Relaxed structures: Ima2 Ca2Ga2O5(010) on Pna21 ZnSiN2(010)

1 cell of Ca2Ga2O5(010) on 3 of ZnSiN2(010), with [001] along [100]; the film is strained by +3.3% and −2.2% in the plane and −0.8% along its normal. The learned potential PET-MAD placed the film on the substrate, for up to three pairs of terminations. DFT then relaxed up to 6 Å on each side of the interface, with the rest of the substrate held and the rest of the film rigid, and the same atoms of each slab alone.

The interface (28 Ca, 28 Ga, 72 N, 70 O, 36 Si and 36 Zn atoms), relaxed in r2SCAN+rVV10:
270
Lattice="0 5.2289 0 -15.0559 0 0 0 0 51.2" pbc="T T F"
N -12.035 2.119 6.841
N -7.016 2.119 6.841
N -1.998 2.119 6.841
Zn -10.158 2.077 7.134
Zn -5.139 2.077 7.134
Zn -0.121 2.077 7.134
N -14.257 0.33 7.24
N -9.238 0.33 7.24
N -4.219 0.33 7.24
Si -12.631 0.675 7.347
Si -7.613 0.675 7.347
Si -2.594 0.675 7.347
N -11.761 4.924 8.431
N -6.742 4.924 8.431
N -1.723 4.924 8.431
Zn -12.557 3.094 8.523
Zn -7.538 3.094 8.523
Zn -2.519 3.094 8.523
Si -15.038 4.845 8.595
Si -10.019 4.845 8.595
Si -5.001 4.845 8.595
N -14.577 3.181 8.77
N -9.558 3.181 8.77
N -4.539 3.181 8.77
N -14.584 0.561 10.011
N -9.565 0.561 10.011
N -4.547 0.561 10.011
Zn -12.547 0.447 10.212
Zn -7.528 0.447 10.212
Zn -2.51 0.447 10.212
Si -10.045 2.239 10.168
Si -5.027 2.239 10.168
Si -0.008 2.239 10.168
N -11.784 2.33 10.315
N -6.765 2.33 10.315
N -1.747 2.33 10.315
N -14.29 2.91 11.566
N -9.271 2.91 11.566
N -4.253 2.91 11.566
Si -12.551 2.994 11.72
Si -7.533 2.994 11.72
Si -2.514 2.994 11.72
Zn -10.038 4.793 11.728
Zn -5.019 4.793 11.728
Zn 0 4.793 11.728
N -12.071 4.665 11.891
N -7.052 4.665 11.891
N -2.033 4.665 11.891
N -12.071 2.051 13.117
N -7.052 2.051 13.117
N -2.033 2.051 13.117
Si -12.55 0.38 13.284
Si -7.531 0.38 13.284
Si -2.513 0.38 13.284
Zn -10.037 2.178 13.288
Zn -5.018 2.178 13.288
Zn 0 2.178 13.288
N -14.285 0.291 13.448
N -9.267 0.291 13.448
N -4.248 0.291 13.448
N -11.776 4.938 14.682
N -6.757 4.938 14.682
N -1.739 4.938 14.682
Zn -12.546 3.051 14.842
Zn -7.528 3.051 14.842
Zn -2.509 3.051 14.842
Si -10.041 4.849 14.846
Si -5.022 4.849 14.846
Si -0.003 4.849 14.846
N -14.58 3.178 15.014
N -9.561 3.178 15.014
N -4.543 3.178 15.014
N -14.58 0.563 16.239
N -9.561 0.563 16.239
N -4.543 0.563 16.239
Zn -12.546 0.436 16.41
Zn -7.528 0.436 16.41
Zn -2.509 0.436 16.41
Si -10.041 2.235 16.406
Si -5.022 2.235 16.406
Si -0.003 2.235 16.406
N -11.776 2.323 16.57
N -6.757 2.323 16.57
N -1.739 2.323 16.57
N -14.285 2.906 17.804
N -9.267 2.906 17.804
N -4.248 2.906 17.804
Si -12.55 2.994 17.968
Si -7.531 2.994 17.968
Si -2.513 2.994 17.968
Zn -10.037 4.792 17.964
Zn -5.018 4.792 17.964
Zn 0 4.792 17.964
N -12.071 4.665 18.136
N -7.052 4.665 18.136
N -2.033 4.665 18.136
N -7.061 2.044 19.36
N -12.066 2.057 19.375
N -2.025 2.056 19.357
Si -12.537 0.382 19.546
Si -7.549 0.372 19.53
Si -2.502 0.388 19.51
Zn -15.043 2.192 19.526
Zn -5.032 2.177 19.517
Zn -10.038 2.18 19.557
N -14.276 0.31 19.665
N -9.282 0.278 19.735
N -4.243 0.299 19.65
N -6.761 4.916 20.908
N -1.715 4.939 20.893
Si -5.027 4.839 21.018
N -11.796 4.948 20.981
Zn -12.521 3.035 21.138
Zn -7.563 3.037 21.078
Zn -2.502 3.068 21.059
Si -15.032 4.872 21.06
N -14.57 3.2 21.226
N -4.534 3.181 21.237
Si -10.06 4.838 21.153
N -9.596 3.152 21.306
N -14.543 0.621 22.44
N -4.49 0.576 22.377
Zn -7.577 0.419 22.633
N -9.6 0.532 22.587
Zn -2.49 0.472 22.564
Si -5.006 2.208 22.625
Si -0.006 2.28 22.628
Zn -12.509 0.41 22.815
Si -10.032 2.232 22.766
N -6.738 2.261 22.753
N -1.742 2.316 22.787
N -11.785 2.326 22.938
Zn -4.972 4.645 23.846
N -4.228 2.846 24.049
N -14.392 3.014 24.01
Zn -0.052 4.847 24.038
N -9.181 2.928 24.084
Si -7.476 3.009 24.119
Si -2.519 3.04 24.138
N -6.865 4.628 24.213
N -2.096 4.697 24.236
Si -12.69 3.009 24.256
Zn -10.091 4.684 24.387
N -12.165 4.616 24.645
O -6.857 2.222 25.48
O -12.634 2.076 25.625
O -2.129 2.339 25.623
Ga -6.955 0.406 25.784
Ga -1.96 0.459 25.806
O -15.052 0.413 25.973
O -8.768 5.194 26.132
Ga -13.042 0.304 26.251
Ca -14.957 2.792 26.475
Ca -4.353 3.175 26.666
O -5.978 4.783 27.137
O -2.873 5.122 27.231
O -11.512 0.176 27.345
Ca -7.673 3.284 27.254
Ga -9.814 0.701 27.39
Ca -11.839 3.072 27.396
O -9.679 2.506 27.676
O -13.74 4.246 27.807
O -13.556 1.673 28.228
O -6.083 1.99 28.187
Ca -0.286 0.361 28.826
Ca -4.247 0.495 28.844
O -0.785 2.845 28.955
O -3.853 2.951 29.034
O -9.479 5.195 29.062
Ga -9.705 3.373 29.394
Ga -13.948 3.021 29.454
Ca -12.095 0.476 29.605
Ga -5.698 3.033 29.613
Ca -7.473 0.676 29.684
O -11.415 3.058 29.828
O -8.018 2.973 29.89
Ga -2.27 3.351 29.866
O -2.268 5.203 30.139
O -5.71 4.589 30.584
O -13.884 4.492 30.663
O -13.698 1.898 31.002
O -5.814 1.907 31.058
O -2.249 2.59 31.581
O -11.408 0.349 31.871
O -8.134 0.332 31.876
Ga -2.244 0.714 31.87
Ca -11.915 3.136 32.106
Ca -7.633 3.119 32.105
Ga -13.537 0.469 32.239
Ga -6.013 0.468 32.241
Ca -4.388 3.136 32.373
Ca -0.106 3.122 32.374
O -3.88 0.347 32.607
O -0.607 0.33 32.602
Ga -9.771 0.713 32.61
O -9.777 2.589 32.899
O -13.35 1.782 33.607
O -6.21 1.79 33.601
O -13.347 4.395 33.634
O -6.209 4.403 33.641
O -9.777 5.204 34.344
O -0.606 2.947 34.639
O -3.88 2.964 34.634
Ga -9.772 3.328 34.633
Ca -4.388 0.521 34.869
Ca -0.105 0.504 34.868
Ga -13.541 3.083 35.004
Ga -6.009 3.083 35.003
Ca -11.915 0.522 35.137
Ca -7.634 0.507 35.137
O -8.135 2.944 35.365
O -11.408 2.962 35.37
Ga -2.244 3.328 35.373
O -2.249 5.204 35.662
O -13.737 1.789 36.404
O -5.819 1.78 36.397
O -13.738 4.404 36.364
O -5.822 4.396 36.371
O -2.249 2.59 37.107
O -11.408 0.349 37.397
O -8.134 0.332 37.402
Ga -2.244 0.714 37.396
Ca -11.915 3.136 37.632
Ca -7.633 3.119 37.631
Ga -13.537 0.469 37.766
Ga -6.013 0.468 37.767
Ca -4.388 3.136 37.9
Ca -0.106 3.122 37.9
O -3.88 0.347 38.133
O -0.607 0.33 38.128
Ga -9.771 0.713 38.136
O -9.777 2.589 38.425
O -13.35 1.782 39.134
O -6.21 1.79 39.127
O -13.347 4.395 39.16
O -6.209 4.403 39.167
O -9.778 5.196 39.88
O -3.878 3.031 40.148
O -0.62 3.025 40.15
Ga -9.777 3.317 40.174
Ca -4.349 0.482 40.341
Ca -0.146 0.477 40.34
Ga -13.511 3.085 40.533
Ga -6.045 3.088 40.533
Ca -11.933 0.494 40.725
Ca -7.623 0.494 40.725
O -11.42 2.922 40.906
O -8.13 2.925 40.903
Ga -2.249 3.323 40.907
O -2.249 5.201 41.183
O -13.851 1.697 41.71
O -5.705 1.698 41.707
O -13.68 4.33 42.095
O -5.877 4.329 42.101
O -2.251 2.525 42.648
Ga -2.248 0.642 42.938
O -11.389 0.207 42.995
O -8.175 0.203 42.991
Ga -13.776 0.637 43.238
Ga -5.772 0.637 43.236
Ca -11.823 3.13 43.254
Ca -7.733 3.127 43.25
Ca -4.369 3.124 43.409
Ca -0.129 3.123 43.406
Ga -9.78 0.841 43.462
O -3.88 0.183 43.634
O -0.616 0.183 43.633
O -9.778 2.563 43.896
O -13.493 2.015 44.365
O -6.06 2.011 44.364

The strained slab of Ima2 Ca2Ga2O5(010) alone (28 Ca, 28 Ga and 70 O atoms), relaxed in r2SCAN+rVV10:
126
Lattice="0 5.2289 0 -15.0559 0 0 0 0 32" pbc="T T F"
O -13.579 1.971 6.656
O -5.94 1.976 6.656
O -2.234 2.534 7.098
O -11.393 0.182 7.376
O -8.121 0.182 7.376
Ca -11.871 3.095 7.536
Ca -7.647 3.095 7.542
Ga -2.238 0.82 7.551
Ca -4.274 3.109 7.746
Ca -0.193 3.106 7.746
Ga -13.295 0.601 7.782
Ga -6.215 0.602 7.782
O -3.848 0.19 8.015
O -0.633 0.185 8.02
Ga -9.757 0.62 8.059
O -9.76 2.507 8.337
O -13.391 4.252 8.831
O -6.132 4.255 8.841
O -13.251 1.621 9.341
O -6.269 1.623 9.34
O -9.758 5.175 9.811
O -3.871 2.901 10.095
O -0.591 2.901 10.097
Ga -9.76 3.298 10.075
Ca -4.375 0.486 10.288
Ca -0.089 0.484 10.284
Ga -13.552 3.062 10.461
Ga -5.964 3.062 10.462
Ca -11.844 0.455 10.665
Ca -7.672 0.451 10.665
O -11.387 3 10.836
O -8.135 2.994 10.837
Ga -2.232 3.303 10.825
O -2.233 5.181 11.121
O -13.698 4.463 11.719
O -5.815 4.459 11.725
O -13.719 1.855 11.97
O -5.8 1.852 11.967
O -2.235 2.583 12.571
O -11.394 0.342 12.861
O -8.12 0.325 12.866
Ga -2.23 0.707 12.86
Ca -11.901 3.129 13.095
Ca -7.619 3.112 13.095
Ga -13.523 0.462 13.229
Ga -5.999 0.461 13.231
Ca -4.373 3.129 13.363
Ca -0.092 3.115 13.364
O -3.866 0.341 13.597
O -0.593 0.323 13.592
Ga -9.758 0.706 13.599
O -9.763 2.582 13.889
O -13.336 1.775 14.597
O -6.196 1.783 14.59
O -13.333 4.388 14.624
O -6.195 4.396 14.631
O -9.763 5.197 15.334
O -0.592 2.94 15.629
O -3.866 2.957 15.624
Ga -9.758 3.321 15.623
Ca -4.373 0.514 15.859
Ca -0.091 0.497 15.858
Ga -13.527 3.076 15.994
Ga -5.995 3.076 15.992
Ca -11.901 0.515 16.126
Ca -7.62 0.5 16.127
O -8.121 2.937 16.355
O -11.394 2.955 16.36
Ga -2.23 3.321 16.363
O -2.235 5.197 16.652
O -13.723 1.782 17.394
O -5.805 1.773 17.387
O -13.723 4.397 17.354
O -5.808 4.389 17.36
O -2.235 2.583 18.097
O -11.394 0.342 18.387
O -8.12 0.325 18.392
Ga -2.23 0.707 18.386
Ca -11.901 3.129 18.622
Ca -7.619 3.112 18.621
Ga -13.523 0.462 18.756
Ga -5.999 0.461 18.757
Ca -4.373 3.129 18.89
Ca -0.092 3.115 18.89
O -3.866 0.341 19.123
O -0.593 0.323 19.118
Ga -9.758 0.706 19.126
O -9.763 2.582 19.415
O -13.336 1.775 20.124
O -6.196 1.783 20.117
O -13.333 4.388 20.15
O -6.195 4.396 20.157
O -9.764 5.189 20.87
O -3.864 3.024 21.138
O -0.606 3.018 21.139
Ga -9.763 3.31 21.164
Ca -4.335 0.475 21.331
Ca -0.132 0.47 21.33
Ga -13.497 3.078 21.523
Ga -6.031 3.081 21.523
Ca -11.919 0.487 21.715
Ca -7.609 0.487 21.715
O -11.406 2.915 21.896
O -8.116 2.918 21.893
Ga -2.235 3.316 21.897
O -2.235 5.194 22.173
O -13.837 1.69 22.7
O -5.691 1.691 22.697
O -13.666 4.323 23.085
O -5.863 4.322 23.091
O -2.237 2.518 23.638
Ga -2.234 0.635 23.928
O -11.374 0.2 23.984
O -8.161 0.196 23.981
Ga -13.762 0.63 24.228
Ga -5.758 0.63 24.226
Ca -11.809 3.123 24.244
Ca -7.719 3.12 24.24
Ca -4.355 3.117 24.399
Ca -0.115 3.116 24.395
Ga -9.766 0.834 24.452
O -3.866 0.176 24.624
O -0.602 0.176 24.623
O -9.764 2.556 24.886
O -13.479 2.008 25.355
O -6.046 2.004 25.354

The interface (28 Ca, 28 Ga, 72 N, 70 O, 36 Si and 36 Zn atoms), relaxed in r2SCAN+rVV10:
270
Lattice="0 5.2289 0 -15.0559 0 0 0 0 51.2" pbc="T T F"
N -14.305 2.886 6.83
N -9.287 2.886 6.83
N -4.268 2.886 6.83
Zn -10.141 4.562 7.142
Zn -5.123 4.562 7.142
Zn -0.104 4.562 7.142
N -12.053 4.673 7.214
N -7.034 4.673 7.214
N -2.015 4.673 7.214
Si -12.77 3.154 7.314
Si -7.751 3.154 7.314
Si -2.733 3.154 7.314
N -12.053 2.047 8.401
N -7.035 2.047 8.401
N -2.016 2.047 8.401
Zn -10.044 2.131 8.508
Zn -5.026 2.131 8.508
Zn -0.007 2.131 8.508
Si -12.558 0.385 8.572
Si -7.54 0.385 8.572
Si -2.521 0.385 8.572
N -14.292 0.284 8.746
N -9.273 0.284 8.746
N -4.255 0.284 8.746
N -11.782 4.958 9.995
N -6.764 4.958 9.995
N -1.745 4.958 9.995
Zn -12.55 3.071 10.182
Zn -7.531 3.071 10.182
Zn -2.512 3.071 10.182
Si -10.041 4.846 10.156
Si -5.022 4.846 10.156
Si -0.004 4.846 10.156
N -14.583 3.169 10.303
N -9.564 3.169 10.303
N -4.546 3.169 10.303
N -14.578 0.561 11.546
N -9.56 0.561 11.546
N -4.541 0.561 11.546
Zn -12.547 0.439 11.722
Zn -7.528 0.439 11.722
Zn -2.51 0.439 11.722
Si -10.038 2.233 11.703
Si -5.019 2.233 11.703
Si 0 2.233 11.703
N -11.776 2.323 11.869
N -6.757 2.323 11.869
N -1.739 2.323 11.869
N -14.285 2.906 13.104
N -9.267 2.906 13.104
N -4.248 2.906 13.104
Si -12.55 2.994 13.268
Si -7.531 2.994 13.268
Si -2.513 2.994 13.268
Zn -10.037 4.792 13.264
Zn -5.018 4.792 13.264
Zn 0 4.792 13.264
N -12.071 4.665 13.435
N -7.052 4.665 13.435
N -2.033 4.665 13.435
N -12.071 2.051 14.66
N -7.052 2.051 14.66
N -2.033 2.051 14.66
Si -12.55 0.38 14.828
Si -7.531 0.38 14.828
Si -2.513 0.38 14.828
Zn -10.037 2.178 14.832
Zn -5.018 2.178 14.832
Zn 0 2.178 14.832
N -14.285 0.291 14.992
N -9.267 0.291 14.992
N -4.248 0.291 14.992
N -11.776 4.938 16.226
N -6.757 4.938 16.226
N -1.739 4.938 16.226
Zn -12.546 3.051 16.386
Zn -7.528 3.051 16.386
Zn -2.509 3.051 16.386
Si -10.041 4.849 16.39
Si -5.022 4.849 16.39
Si -0.003 4.849 16.39
N -14.58 3.178 16.557
N -9.561 3.178 16.557
N -4.543 3.178 16.557
N -14.58 0.563 17.782
N -9.561 0.563 17.782
N -4.543 0.563 17.782
Si -10.041 2.235 17.95
Si -5.022 2.235 17.95
Si -0.003 2.235 17.95
Zn -12.546 0.436 17.954
Zn -7.528 0.436 17.954
Zn -2.509 0.436 17.954
N -11.776 2.323 18.114
N -6.757 2.323 18.114
N -1.739 2.323 18.114
N -14.275 2.918 19.337
N -9.27 2.898 19.366
N -4.26 2.902 19.358
Si -12.538 3.003 19.505
Si -7.531 2.983 19.525
Si -2.523 3.002 19.504
Zn -10.021 4.795 19.522
Zn -5.019 4.793 19.516
Zn -0.011 4.793 19.484
N -12.052 4.672 19.652
N -7.055 4.66 19.671
N -2.046 4.674 19.663
N -12.041 2.062 20.899
N -7.067 2.05 20.936
N -2.044 2.066 20.898
Si -12.542 0.392 21.026
Zn -0.009 2.196 21.031
Si -7.525 0.367 21.06
Si -2.532 0.394 21.052
Zn -10.004 2.19 21.132
Zn -5.034 2.17 21.094
N -14.281 0.321 21.167
N -9.26 0.279 21.28
N -4.262 0.277 21.257
N -11.773 4.918 22.414
N -1.741 4.949 22.427
N -6.745 4.904 22.462
Zn -12.542 3.054 22.615
Zn -2.563 3.097 22.603
Si -0.009 4.903 22.577
N -14.554 3.247 22.731
Si -5 4.836 22.701
Si -10.059 4.875 22.703
Zn -7.505 3.068 22.787
N -4.563 3.155 22.842
N -9.558 3.215 22.944
Zn -7.715 0.658 23.847
N -14.61 0.646 23.912
Zn -12.643 0.489 23.974
Si -0.076 2.251 23.997
N -4.48 0.516 24.085
Zn -2.481 0.519 24.105
N -9.631 0.608 24.096
Si -5.058 2.139 24.175
Si -10.153 2.254 24.269
N -1.764 2.384 24.26
N -11.868 2.278 24.366
N -6.737 2.178 24.455
O -14.632 2.815 25.529
O -4.309 2.71 25.604
O -12.627 4.85 25.711
O -9.766 2.733 25.842
Ga -12.734 3.071 25.836
Ga -1.637 3.329 25.866
O -1.686 5.122 25.902
Ca -14.554 0.577 26.466
Ca -6.818 1.026 26.612
Ca -11.087 0.699 26.769
Ga -5.215 3.499 26.932
Ca -3.203 1.065 26.966
O -7.001 3.257 27.128
Ga -8.773 3.58 27.079
O -8.875 0.176 27.359
O -12.794 2.096 27.435
O -1.775 2.724 27.566
O -5.037 5.122 27.685
O -12.339 4.638 28.322
O -4.856 2.368 28.369
O -9.016 2.803 28.763
Ca -14.252 3.261 28.894
O -14.771 0.479 28.97
Ga -8.802 0.956 29.1
O -2.908 0.515 29.241
Ca -3.162 3.421 29.402
Ga -12.86 0.627 29.52
Ga -4.929 0.774 29.482
Ca -6.695 3.324 29.627
O -7.053 0.734 29.66
Ca -10.984 3.472 29.682
Ga -1.249 0.952 29.858
O -10.281 0.504 29.979
O -1.13 2.778 30.218
O -12.825 2.155 30.568
O -4.917 4.546 30.745
O -4.836 1.925 30.99
O -12.756 4.759 31.061
O -1.269 0.213 31.593
O -10.428 3.201 31.883
O -7.154 3.184 31.888
Ga -1.264 3.566 31.882
Ca -6.653 0.742 32.117
Ca -10.935 0.758 32.118
Ga -12.557 3.321 32.252
Ga -5.033 3.32 32.253
Ca -14.181 0.745 32.386
Ca -3.407 0.759 32.385
O -14.683 3.181 32.614
O -2.9 3.199 32.619
Ga -8.791 3.565 32.622
O -8.797 0.212 32.911
O -12.366 2.018 33.646
O -12.37 4.633 33.62
O -5.229 4.641 33.613
O -5.229 2.026 33.653
O -8.797 2.827 34.356
O -2.9 0.587 34.646
Ga -8.792 0.951 34.645
O -14.682 0.57 34.651
Ca -14.181 3.356 34.88
Ca -3.407 3.373 34.881
Ga -12.56 0.706 35.016
Ga -5.029 0.706 35.015
Ca -10.935 3.374 35.149
Ca -6.654 3.359 35.149
O -10.427 0.585 35.382
O -7.155 0.567 35.377
Ga -1.263 0.951 35.385
O -1.269 2.827 35.674
O -12.757 2.027 36.376
O -4.842 2.019 36.383
O -12.757 4.64 36.416
O -4.839 4.632 36.409
O -1.269 0.213 37.119
O -10.428 3.201 37.409
O -7.154 3.184 37.415
Ga -1.264 3.566 37.408
Ca -6.653 0.742 37.643
Ca -10.935 0.758 37.644
Ga -12.557 3.321 37.778
Ga -5.033 3.32 37.779
Ca -14.181 0.745 37.912
Ca -3.407 0.759 37.912
O -14.683 3.181 38.141
O -2.9 3.199 38.146
Ga -8.791 3.565 38.148
O -8.797 0.212 38.437
O -12.37 4.633 39.146
O -5.229 4.641 39.139
O -12.366 2.018 39.172
O -5.229 2.026 39.179
O -8.798 2.819 39.892
O -14.696 0.648 40.162
O -2.898 0.654 40.16
Ga -8.796 0.94 40.186
Ca -14.222 3.328 40.352
Ca -3.369 3.334 40.353
Ga -12.531 0.708 40.546
Ga -5.065 0.711 40.545
Ca -10.953 3.346 40.737
Ca -6.643 3.346 40.738
O -10.44 0.545 40.918
O -7.15 0.548 40.915
Ga -1.269 0.946 40.919
O -1.269 2.824 41.195
O -12.87 4.549 41.722
O -4.724 4.549 41.719
O -12.699 1.953 42.107
O -4.897 1.952 42.113
O -1.271 0.147 42.66
Ga -1.268 3.494 42.95
O -10.408 3.058 43.007
O -7.194 3.055 43.003
Ga -12.796 3.489 43.25
Ga -4.792 3.489 43.249
Ca -10.843 0.753 43.266
Ca -6.753 0.75 43.262
Ca -14.205 0.746 43.418
Ca -3.389 0.747 43.421
Ga -8.8 3.693 43.474
O -14.691 3.035 43.645
O -2.9 3.034 43.646
O -8.798 0.186 43.908
O -12.513 4.866 44.377
O -5.08 4.863 44.377

The interface (28 Ca, 28 Ga, 72 N, 70 O, 36 Si and 36 Zn atoms), relaxed in r2SCAN+rVV10:
270
Lattice="0 5.2289 0 -15.0559 0 0 0 0 51.2" pbc="T T F"
N -14.305 2.886 6.841
N -9.287 2.886 6.841
N -4.268 2.886 6.841
Zn -10.141 4.562 7.153
Zn -5.123 4.562 7.153
Zn -0.104 4.562 7.153
N -12.053 4.673 7.225
N -7.034 4.673 7.225
N -2.015 4.673 7.225
Si -12.77 3.154 7.325
Si -7.751 3.154 7.325
Si -2.733 3.154 7.325
N -12.053 2.047 8.412
N -7.035 2.047 8.412
N -2.016 2.047 8.412
Zn -10.044 2.131 8.519
Zn -5.026 2.131 8.519
Zn -0.007 2.131 8.519
Si -12.558 0.385 8.582
Si -7.54 0.385 8.582
Si -2.521 0.385 8.582
N -14.292 0.284 8.757
N -9.273 0.284 8.757
N -4.255 0.284 8.757
N -11.782 4.958 10.005
N -6.764 4.958 10.005
N -1.745 4.958 10.005
Zn -12.55 3.071 10.193
Zn -7.531 3.071 10.193
Zn -2.512 3.071 10.193
Si -10.041 4.846 10.167
Si -5.022 4.846 10.167
Si -0.004 4.846 10.167
N -14.583 3.169 10.314
N -9.564 3.169 10.314
N -4.546 3.169 10.314
N -14.578 0.561 11.557
N -9.56 0.561 11.557
N -4.541 0.561 11.557
Zn -12.547 0.439 11.732
Zn -7.528 0.439 11.732
Zn -2.51 0.439 11.732
Si -10.038 2.233 11.713
Si -5.019 2.233 11.713
Si 0 2.233 11.713
N -11.776 2.323 11.88
N -6.757 2.323 11.88
N -1.739 2.323 11.88
N -14.285 2.906 13.114
N -9.267 2.906 13.114
N -4.248 2.906 13.114
Si -12.55 2.994 13.278
Si -7.531 2.994 13.278
Si -2.513 2.994 13.278
Zn -10.037 4.792 13.274
Zn -5.018 4.792 13.274
Zn 0 4.792 13.274
N -12.071 4.665 13.446
N -7.052 4.665 13.446
N -2.033 4.665 13.446
N -12.071 2.051 14.671
N -7.052 2.051 14.671
N -2.033 2.051 14.671
Si -12.55 0.38 14.838
Si -7.531 0.38 14.838
Si -2.513 0.38 14.838
Zn -10.037 2.178 14.842
Zn -5.018 2.178 14.842
Zn 0 2.178 14.842
N -14.285 0.291 15.002
N -9.267 0.291 15.002
N -4.248 0.291 15.002
N -11.776 4.938 16.237
N -6.757 4.938 16.237
N -1.739 4.938 16.237
Zn -12.546 3.051 16.396
Zn -7.528 3.051 16.396
Zn -2.509 3.051 16.396
Si -10.041 4.849 16.401
Si -5.022 4.849 16.401
Si -0.003 4.849 16.401
N -14.58 3.178 16.568
N -9.561 3.178 16.568
N -4.543 3.178 16.568
N -14.58 0.563 17.793
N -9.561 0.563 17.793
N -4.543 0.563 17.793
Zn -12.546 0.436 17.965
Zn -7.528 0.436 17.965
Zn -2.509 0.436 17.965
Si -10.041 2.235 17.96
Si -5.022 2.235 17.96
Si -0.003 2.235 17.96
N -11.776 2.323 18.124
N -6.757 2.323 18.124
N -1.739 2.323 18.124
N -9.261 2.923 19.35
N -14.296 2.899 19.374
N -4.234 2.891 19.364
Si -12.56 2.999 19.514
Si -7.523 3.008 19.508
Zn -10.051 4.798 19.491
Zn -4.99 4.781 19.512
Zn 0 4.795 19.532
Si -2.497 2.981 19.555
N -12.088 4.673 19.654
N -7.027 4.672 19.662
N -2.018 4.658 19.72
N -12.075 2.062 20.91
N -7.02 2.064 20.893
Si -12.569 0.388 21.04
Si -7.523 0.398 21.029
N -2.029 2.05 20.982
Si -2.494 0.363 21.123
Zn -4.973 2.146 21.086
Zn -15.054 2.182 21.126
Zn -10.039 2.218 21.07
N -4.232 0.249 21.247
N -9.26 0.338 21.161
N -14.296 0.282 21.279
N -11.762 4.911 22.379
N -6.769 4.943 22.439
Zn -12.552 3.069 22.642
Zn -7.531 3.083 22.567
Si -5.032 4.801 22.636
Si -10.038 4.94 22.577
N -1.718 4.938 22.562
Si -15.023 4.866 22.739
N -4.492 3.143 22.833
N -9.531 3.292 22.782
Zn -2.439 3.027 22.872
N -14.572 3.179 22.895
N -9.614 0.712 23.885
Zn -12.475 0.506 23.993
N -4.618 0.49 24.008
Zn -7.656 0.645 23.994
N -14.474 0.559 24.11
Si -5.077 2.139 24.114
Si -10.066 2.334 24.105
Zn -2.623 0.45 24.18
Si -15.016 2.177 24.254
N -11.763 2.332 24.35
N -6.771 2.407 24.32
N -1.614 2.26 24.693
O -4.401 2.348 25.599
O -9.399 2.805 25.603
Ga -7.612 3.487 25.631
O -14.322 2.879 25.702
O -11.94 4.89 25.674
O -7.894 0.035 25.904
Ga -12.317 3.163 25.927
O -2.742 4.469 25.989
Ga -1.086 3.629 26.322
Ca -10.057 0.617 26.391
Ca -13.619 0.673 26.67
Ga -4.432 3.745 26.745
Ca -6.155 1.094 26.765
Ca -2.726 1.269 26.861
O -6.407 3.403 27.058
O -0.541 5.187 27.376
O -12.06 2.232 27.552
O -4.433 5.203 27.879
O -1.125 2.714 28.022
O -4.141 2.562 28.227
O -12.348 4.782 28.253
O -9.864 0.848 28.823
Ga -0.729 1.084 28.856
O -6.621 1.005 29.046
Ca -10.542 3.667 29.082
Ga -11.956 1.001 29.275
Ca -6.145 3.712 29.261
Ga -4.578 1.105 29.382
Ca -13.794 3.553 29.369
Ca -2.757 3.759 29.478
O -2.318 0.803 29.707
O -14.175 1.179 29.667
Ga -8.308 1.308 29.687
O -8.351 3.185 29.959
O -11.85 2.443 30.509
O -4.686 4.949 30.685
O -4.702 2.317 30.797
O -11.791 5.08 30.848
O -8.277 0.568 31.414
O -14.162 3.539 31.709
O -2.38 3.557 31.703
Ga -8.272 3.921 31.703
Ca -13.661 1.097 31.938
Ca -2.888 1.114 31.938
Ga -12.041 3.675 32.073
Ga -4.51 3.676 32.072
Ca -10.415 1.115 32.206
Ca -6.134 1.1 32.207
O -6.635 3.537 32.435
O -9.908 3.555 32.44
Ga -0.744 3.921 32.442
O -0.749 0.568 32.731
O -12.238 4.997 33.433
O -4.322 4.989 33.44
O -12.237 2.381 33.473
O -4.319 2.373 33.467
O -0.749 3.183 34.177
O -9.908 0.942 34.467
O -6.634 0.925 34.472
Ga -0.744 1.307 34.466
Ca -10.415 3.728 34.702
Ca -6.133 3.712 34.701
Ga -12.037 1.062 34.835
Ga -4.513 1.061 34.837
Ca -13.662 3.715 34.97
Ca -2.888 3.729 34.969
O -14.163 0.922 35.198
O -2.38 0.94 35.203
Ga -8.272 1.306 35.205
O -8.277 3.182 35.494
O -11.85 2.374 36.203
O -4.71 2.383 36.196
O -11.847 4.988 36.23
O -4.71 4.996 36.237
O -8.277 0.568 36.94
O -14.162 3.539 37.235
O -2.38 3.557 37.23
Ga -8.272 3.921 37.229
Ca -13.661 1.097 37.464
Ca -2.888 1.114 37.465
Ga -12.041 3.675 37.6
Ga -4.51 3.676 37.599
Ca -10.415 1.115 37.732
Ca -6.134 1.1 37.733
O -6.635 3.537 37.961
O -9.908 3.555 37.966
Ga -0.744 3.921 37.969
O -0.749 0.568 38.258
O -12.237 2.381 39
O -4.319 2.373 38.993
O -12.238 4.997 38.959
O -4.322 4.989 38.966
O -0.767 3.179 39.703
O -9.9 0.841 40.005
O -6.663 1.044 39.961
Ga -0.746 1.305 40.003
Ca -10.385 3.737 40.165
Ca -6.182 3.67 40.184
Ga -12.102 1.047 40.372
Ga -4.522 1.081 40.365
Ca -2.93 3.722 40.526
Ca -13.68 3.697 40.558
O -14.133 0.934 40.707
Ga -8.291 1.318 40.738
O -2.369 0.903 40.761
O -8.312 3.198 41.022
O -11.681 2.417 41.541
O -4.849 4.93 41.531
O -4.675 2.343 41.881
O -12.004 5.035 42.078
O -8.229 0.61 42.487
O -14.442 3.36 42.658
Ga -8.22 3.949 42.749
O -2.526 3.491 42.867
Ca -13.814 1.221 43.092
Ca -2.81 1.171 43.087
Ga -11.729 3.481 43.084
Ga -4.675 3.902 43.067
Ca -10.403 1.002 43.311
Ca -6.138 1.172 43.257
Ga -0.874 4.089 43.27
O -6.608 3.463 43.455
O -9.878 3.801 43.504
O -0.776 0.551 43.781
O -4.452 0.075 44.195
O -12.099 2.161 44.237
